Relaxed structures from a DFT study of the aqueous cleavage of the Si-Sn bond of SiF3-SnH3 (a cluster model of SiGeSn) by OH⁻; 3 further explicit waters

They can include metastable forms and fragments. Learned potentials proposed many of the starting structures.

The reactants' complex (3 F, 10 H, 4 O, 1 Si and 1 Sn atoms, charge -1, singlet), relaxed in B3LYP-D4 in a continuum of water:
19
pbc="F F F"
F 2.091 -0.645 0.441
Si 1.498 0.686 1.126
F 2.711 1.212 2.046
F 1.447 1.76 -0.072
Sn -0.674 0.354 2.475
O -0.754 -0.673 -1.656
O -0.041 -2.773 -0.271
O -1.793 1.515 -0.694
O 1.361 0.299 -2.848
H -0.169 -0.305 3.969
H -1.364 1.897 2.691
H -1.7 -0.713 1.641
H -1.351 -0.986 -2.351
H -0.321 -1.954 -0.807
H 0.802 -2.518 0.13
H -1.41 0.643 -1.055
H -2.507 1.246 -0.1
H 1.637 1.033 -2.28
H 0.536 -0.079 -2.387

The products' complex (3 F, 10 H, 4 O, 1 Si and 1 Sn atoms, charge -1, singlet), relaxed in B3LYP-D4 in a continuum of water:
19
pbc="F F F"
F -0.503 2.303 1.674
Si 0.377 0.861 1.692
F 0.956 1.235 3.184
F 1.274 -0.603 1.742
Sn 1.244 -2.257 -1.205
O -1.062 0.005 1.579
O -2.695 0.718 -0.543
O -0.498 1.955 -1.832
O 1.23 1.382 0.348
H 1.622 -3.344 0.061
H 2.401 -0.995 -1.251
H 1.295 -3.104 -2.696
H -2.164 0.433 0.238
H -2.943 -0.108 -0.986
H 0.161 1.812 -1.12
H -1.312 1.539 -1.472
H -0.938 -0.955 1.546
H 1.875 0.737 0.021
H -0.322 -1.614 -0.98

An intermediate (3 F, 10 H, 4 O, 1 Si and 1 Sn atoms, charge -1, singlet), relaxed in B3LYP-D4 in a continuum of water:
19
pbc="F F F"
F -2.125 0.336 2.702
Si -1.275 0.177 1.292
F -2.546 0.975 0.461
F -0.059 -0.693 2.159
Sn -1.515 -1.884 -0.258
O -0.234 1.433 0.928
O 0.088 1.73 -1.793
O 1.983 -0.253 -1.431
O 2.484 0.973 1
H -2.447 -1.641 -1.693
H -2.22 -3.266 0.504
H 0.021 -2.457 -0.822
H 1.481 -1.065 -1.249
H -0.129 1.717 -0.83
H -0.727 1.448 -2.237
H 2.803 0.334 1.654
H 1.291 0.41 -1.672
H 0.718 1.265 1.13
H 2.408 0.462 0.156

An intermediate (3 F, 10 H, 4 O, 1 Si and 1 Sn atoms, charge -1, singlet), relaxed in B3LYP-D4 in a continuum of water:
19
pbc="F F F"
F 0.996 -1.171 2.14
Si 1.203 0.405 1.525
F 1.444 1.972 0.939
F 2.433 0.629 2.588
Sn -0.873 -3.023 -1.344
O 1.534 -0.191 -0.017
O -0.37 0.827 1.934
O -1.722 1.719 -0.302
O -0.033 0.646 -1.87
H -0.828 -1.612 -2.514
H 0.812 -2.634 -0.785
H -1.561 -1.946 -0.072
H -1.313 1.481 0.568
H -1.712 2.689 -0.338
H -0.877 0.106 2.338
H -0.773 1.119 -1.309
H 1.369 -1.153 -0.139
H -0.412 -0.247 -2.163
H 0.682 0.383 -1.179

An intermediate (3 F, 10 H, 4 O, 1 Si and 1 Sn atoms, charge -1, singlet), relaxed in B3LYP-D4 in a continuum of water:
19
pbc="F F F"
F 0.269 -0.288 -4.007
Si 0.657 -0.467 -2.47
F 1.772 -1.602 -2.481
F -0.635 -1.114 -1.791
Sn 1.89 -1.515 2.094
O 1.118 0.909 -1.863
O -1.946 1.655 0.825
O 0.728 1.87 0.417
O -1.904 -1.085 0.923
H 1.816 0.294 2.245
H 0.134 -1.626 2.547
H 1.448 -1.401 0.351
H -1.58 -1.314 0.036
H -2.447 1.912 0.036
H -0.253 1.84 0.579
H 1.116 1.262 1.089
H 0.958 1.279 -0.897
H -1.135 -1.277 1.509
H -2.005 0.667 0.857

An intermediate (3 F, 10 H, 4 O, 1 Si and 1 Sn atoms, charge -1, singlet), relaxed in B3LYP-D4 in a continuum of water:
19
pbc="F F F"
F -0.467 -2.016 -2.32
Si 0.844 -1.738 -1.388
F 1.332 -2.862 -0.31
F 1.852 -2.379 -2.556
Sn 0.332 3.198 0.92
O -0.372 -1.228 -0.084
O -2.184 0.542 -0.664
O 0.609 -0.526 2.215
O 1.582 -0.274 -1.438
H 0.962 1.845 -0.106
H -1.367 2.777 0.428
H 0.207 2.061 2.333
H -2.234 0.714 -1.618
H -0.005 -0.976 0.828
H -1.855 1.387 -0.273
H 0.12 -0.885 2.972
H -1.079 -0.544 -0.334
H 1.252 0.455 -0.866
H 0.47 0.451 2.26
